Relaxed structures from a DFT study of cyclo[C(CCH)CHCH(O)CHCH] adsorbed on Ru(10-11)

They can include metastable forms and reference structures, such as a clean host or a free molecule. Learned potentials proposed many of the starting structures, and made any amorphous part.

A slab (C7H5ORu56), relaxed in rev-vdW-DF2 with the first 28 atoms held:
69
Lattice="9.7555 0 0 -4.8777 9.4871 0 0 0 22.5" pbc="T T F"
Ru 3.493 0 6
Ru 8.371 1.355 6
Ru 3.493 2.711 6
Ru -1.385 4.066 6
Ru 3.493 5.421 6
Ru -1.385 6.777 6
Ru 3.493 8.132 6
Ru 0.866 0 6.343
Ru 5.743 1.355 6.343
Ru 0.866 2.711 6.343
Ru 5.744 4.066 6.343
Ru 0.866 5.421 6.343
Ru 5.744 6.777 6.343
Ru 0.866 8.132 6.343
Ru 7.241 0 8.058
Ru 2.363 1.355 8.058
Ru 7.241 2.711 8.058
Ru 2.363 4.066 8.058
Ru -2.515 5.421 8.058
Ru 2.363 6.777 8.058
Ru -2.515 8.132 8.058
Ru 4.614 0 8.401
Ru -0.264 1.355 8.401
Ru 4.614 2.711 8.401
Ru -0.264 4.066 8.401
Ru 4.614 5.421 8.401
Ru -0.264 6.777 8.401
Ru 4.614 8.132 8.401
Ru 6.109 1.363 10.142
Ru 6.088 4.069 10.147
Ru 1.21 5.426 10.15
Ru 1.258 0.006 10.191
Ru 1.238 2.713 10.172
Ru 6.099 6.79 10.152
Ru 1.23 8.139 10.152
Ru 8.403 0.003 10.459
Ru 3.49 1.372 10.464
Ru -1.375 2.715 10.47
Ru 3.462 4.081 10.48
Ru -1.415 5.433 10.484
Ru 3.491 6.778 10.476
Ru -1.391 8.139 10.486
Ru 4.984 2.757 12.126
Ru 0.12 4.08 12.139
Ru 5.005 5.41 12.135
Ru 0.099 6.755 12.137
Ru 5.05 0 12.169
Ru 0.119 1.382 12.184
Ru 4.992 8.111 12.17
Ru 7.205 1.475 12.447
Ru 7.218 4.074 12.412
Ru 2.335 5.408 12.415
Ru -2.507 6.736 12.422
Ru 2.359 2.77 12.487
Ru 2.332 8.025 12.469
Ru -2.424 9.404 12.564
C 7.779 0.011 13.747
C 6.373 0.036 13.903
O 2.664 1.447 14.035
C 9.163 0.075 14.158
C 0.184 1.297 14.338
C 5.147 8.382 14.3
C -3.242 8.889 14.517
C 1.569 0.897 14.828
H -0.305 2.179 14.759
H 4.762 7.48 14.785
H 5.841 0.058 14.862
H -2.531 8.288 15.097
H 1.75 1.183 15.884

A slab (C7H5ORu56), relaxed in rev-vdW-DF2 with the first 28 atoms held:
69
Lattice="9.7555 0 0 -4.8777 9.4871 0 0 0 22.5" pbc="T T F"
Ru 3.493 0 6
Ru 8.371 1.355 6
Ru 3.493 2.711 6
Ru -1.385 4.066 6
Ru 3.493 5.421 6
Ru -1.385 6.777 6
Ru 3.493 8.132 6
Ru 0.866 0 6.343
Ru 5.743 1.355 6.343
Ru 0.866 2.711 6.343
Ru 5.744 4.066 6.343
Ru 0.866 5.421 6.343
Ru 5.744 6.777 6.343
Ru 0.866 8.132 6.343
Ru 7.241 0 8.058
Ru 2.363 1.355 8.058
Ru 7.241 2.711 8.058
Ru 2.363 4.066 8.058
Ru -2.515 5.421 8.058
Ru 2.363 6.777 8.058
Ru -2.515 8.132 8.058
Ru 4.614 0 8.401
Ru -0.264 1.355 8.401
Ru 4.614 2.711 8.401
Ru -0.264 4.066 8.401
Ru 4.614 5.421 8.401
Ru -0.264 6.777 8.401
Ru 4.614 8.132 8.401
Ru 1.221 0.024 10.13
Ru 1.223 2.713 10.131
Ru 6.126 4.064 10.136
Ru 1.217 5.419 10.146
Ru 1.206 8.14 10.147
Ru 6.105 1.343 10.156
Ru 6.117 6.808 10.171
Ru 3.472 1.384 10.513
Ru 8.365 2.695 10.469
Ru 3.495 4.064 10.476
Ru -1.408 5.438 10.468
Ru 3.463 6.779 10.47
Ru -1.407 8.169 10.475
Ru 3.461 9.483 10.478
Ru 0.166 1.375 12.133
Ru 0.144 4.049 12.126
Ru 5.005 5.488 12.11
Ru 0.109 6.761 12.129
Ru 5.013 8.181 12.138
Ru 5.029 2.665 12.186
Ru 0.091 9.462 12.172
Ru 7.28 1.292 12.444
Ru 2.328 5.453 12.417
Ru 2.348 8.112 12.412
Ru 7.281 4.067 12.457
Ru -2.529 6.769 12.523
Ru -2.557 9.466 12.527
Ru 2.373 2.755 12.604
C 5.843 4.491 13.871
O 3.838 0.07 13.955
C 5.983 5.885 13.982
C 4.876 3.475 14.235
C 5.225 2.076 14.289
C 3.402 3.59 14.439
H 6.225 1.776 14.642
C 2.864 2.268 14.638
C 4.016 1.27 14.736
H 5.626 6.478 14.837
H 2.954 4.501 14.853
H 1.965 2.092 15.232
H 4.136 0.921 15.782

A slab (C7H5ORu56), relaxed in rev-vdW-DF2 with the first 28 atoms held:
69
Lattice="9.7555 0 0 -4.8777 9.4871 0 0 0 22.5" pbc="T T F"
Ru 3.493 0 6
Ru 8.371 1.355 6
Ru 3.493 2.711 6
Ru -1.385 4.066 6
Ru 3.493 5.421 6
Ru -1.385 6.777 6
Ru 3.493 8.132 6
Ru 0.866 0 6.343
Ru 5.743 1.355 6.343
Ru 0.866 2.711 6.343
Ru 5.744 4.066 6.343
Ru 0.866 5.421 6.343
Ru 5.744 6.777 6.343
Ru 0.866 8.132 6.343
Ru 7.241 0 8.058
Ru 2.363 1.355 8.058
Ru 7.241 2.711 8.058
Ru 2.363 4.066 8.058
Ru -2.515 5.421 8.058
Ru 2.363 6.777 8.058
Ru -2.515 8.132 8.058
Ru 4.614 0 8.401
Ru -0.264 1.355 8.401
Ru 4.614 2.711 8.401
Ru -0.264 4.066 8.401
Ru 4.614 5.421 8.401
Ru -0.264 6.777 8.401
Ru 4.614 8.132 8.401
Ru 6.1 1.358 10.131
Ru 1.248 2.709 10.136
Ru 6.094 4.064 10.146
Ru 6.084 6.785 10.147
Ru 1.221 8.155 10.13
Ru 1.24 5.453 10.171
Ru -3.651 9.475 10.156
Ru 8.349 0.029 10.513
Ru 3.487 1.34 10.469
Ru -1.384 2.709 10.476
Ru 3.47 4.082 10.468
Ru -1.415 5.424 10.47
Ru 3.471 6.814 10.476
Ru -1.417 8.128 10.478
Ru 5.042 0.02 12.133
Ru 5.02 2.694 12.126
Ru 0.126 4.133 12.109
Ru 4.986 5.407 12.129
Ru 0.135 6.826 12.138
Ru 0.151 1.31 12.187
Ru 4.969 8.107 12.173
Ru 7.205 4.098 12.417
Ru -2.53 6.757 12.412
Ru -2.476 9.425 12.444
Ru 2.402 2.714 12.458
Ru 2.349 5.415 12.523
Ru 2.321 8.112 12.527
Ru 7.25 1.4 12.602
C 0.964 3.141 13.871
C 1.101 4.534 13.982
O 3.836 8.207 13.956
C -0.004 2.125 14.234
C 0.345 0.726 14.29
C 8.278 2.24 14.437
H 1.344 0.426 14.645
C 7.739 0.919 14.637
C 4.013 9.408 14.736
H 0.741 5.128 14.835
H 7.829 3.151 14.851
H 6.839 0.744 15.231
H 4.131 9.058 15.783

A slab (C7H5ORu56), relaxed in rev-vdW-DF2 with the first 28 atoms held:
69
Lattice="9.7555 0 0 -4.8777 9.4871 0 0 0 22.5" pbc="T T F"
Ru 3.493 0 6
Ru 8.371 1.355 6
Ru 3.493 2.711 6
Ru -1.385 4.066 6
Ru 3.493 5.421 6
Ru -1.385 6.777 6
Ru 3.493 8.132 6
Ru 0.866 0 6.343
Ru 5.743 1.355 6.343
Ru 0.866 2.711 6.343
Ru 5.744 4.066 6.343
Ru 0.866 5.421 6.343
Ru 5.744 6.777 6.343
Ru 0.866 8.132 6.343
Ru 7.241 0 8.058
Ru 2.363 1.355 8.058
Ru 7.241 2.711 8.058
Ru 2.363 4.066 8.058
Ru -2.515 5.421 8.058
Ru 2.363 6.777 8.058
Ru -2.515 8.132 8.058
Ru 4.614 0 8.401
Ru -0.264 1.355 8.401
Ru 4.614 2.711 8.401
Ru -0.264 4.066 8.401
Ru 4.614 5.421 8.401
Ru -0.264 6.777 8.401
Ru 4.614 8.132 8.401
Ru 6.102 1.364 10.144
Ru 6.089 4.071 10.139
Ru 1.238 0.011 10.165
Ru 1.237 2.718 10.18
Ru 1.211 5.426 10.151
Ru 6.1 6.796 10.152
Ru 1.235 8.139 10.15
Ru 8.389 0.005 10.462
Ru 3.464 1.365 10.507
Ru -1.371 2.717 10.472
Ru 3.464 4.084 10.476
Ru -1.411 5.429 10.482
Ru 3.487 6.781 10.473
Ru -1.381 8.132 10.463
Ru 4.977 2.756 12.138
Ru 0.13 4.089 12.142
Ru 5 5.411 12.134
Ru 0.09 6.757 12.137
Ru 0.104 1.406 12.189
Ru 5.012 8.131 12.18
Ru 0.151 9.483 12.193
Ru 7.187 1.467 12.44
Ru 7.209 4.082 12.405
Ru 2.336 5.432 12.414
Ru -2.514 6.739 12.419
Ru 2.342 8.025 12.475
Ru -2.456 9.441 12.475
Ru 2.405 2.724 12.563
C 2.919 9.476 13.75
C 6.392 0.048 13.912
C 9.165 0.228 14.16
C -4.419 8.689 14.295
C -0.01 1.538 14.356
O 2.271 2.384 14.459
C -3.136 9.419 14.491
H -0.63 2.374 14.69
H 5.115 7.749 14.815
H 5.864 0.085 14.873
C 1.391 1.375 14.915
H -2.363 8.919 15.092
H 1.385 1.453 16.026

A slab (C7H5ORu56), relaxed in rev-vdW-DF2 with the first 28 atoms held:
69
Lattice="9.7555 0 0 -4.8777 9.4871 0 0 0 22.5" pbc="T T F"
Ru 3.493 0 6
Ru 8.371 1.355 6
Ru 3.493 2.711 6
Ru -1.385 4.066 6
Ru 3.493 5.421 6
Ru -1.385 6.777 6
Ru 3.493 8.132 6
Ru 0.866 0 6.343
Ru 5.743 1.355 6.343
Ru 0.866 2.711 6.343
Ru 5.744 4.066 6.343
Ru 0.866 5.421 6.343
Ru 5.744 6.777 6.343
Ru 0.866 8.132 6.343
Ru 7.241 0 8.058
Ru 2.363 1.355 8.058
Ru 7.241 2.711 8.058
Ru 2.363 4.066 8.058
Ru -2.515 5.421 8.058
Ru 2.363 6.777 8.058
Ru -2.515 8.132 8.058
Ru 4.614 0 8.401
Ru -0.264 1.355 8.401
Ru 4.614 2.711 8.401
Ru -0.264 4.066 8.401
Ru 4.614 5.421 8.401
Ru -0.264 6.777 8.401
Ru 4.614 8.132 8.401
Ru 1.213 0.009 10.149
Ru 6.116 1.374 10.13
Ru 1.218 2.723 10.133
Ru 1.22 5.419 10.138
Ru 6.098 4.087 10.158
Ru 6.086 6.779 10.152
Ru 1.238 8.11 10.162
Ru 8.338 0 10.487
Ru 3.483 1.368 10.465
Ru -1.394 2.729 10.475
Ru 3.467 4.053 10.514
Ru -1.421 5.43 10.486
Ru 3.482 6.751 10.474
Ru -1.422 8.126 10.468
Ru 4.991 0.018 12.074
Ru 0.147 1.366 12.133
Ru 0.163 4.067 12.135
Ru 0.169 6.761 12.148
Ru 5 8.142 12.132
Ru 5.025 2.762 12.187
Ru 4.976 5.447 12.182
Ru 7.277 4.12 12.433
Ru -2.509 6.794 12.416
Ru -2.545 9.465 12.419
Ru 7.285 1.352 12.462
Ru 2.34 5.451 12.54
Ru 2.361 8.163 12.548
Ru 2.359 2.68 12.565
C 5.666 0.722 13.85
O 3.86 5.27 13.964
C 1.912 9.434 14.114
C 4.795 1.825 14.215
C 5.197 3.21 14.316
C 3.315 1.76 14.378
C 2.82 3.096 14.611
H 6.197 3.469 14.69
C 4.002 4.055 14.739
H 2.841 0.858 14.79
H 2.427 9.344 15.082
H 1.923 3.286 15.204
H 4.114 4.399 15.788
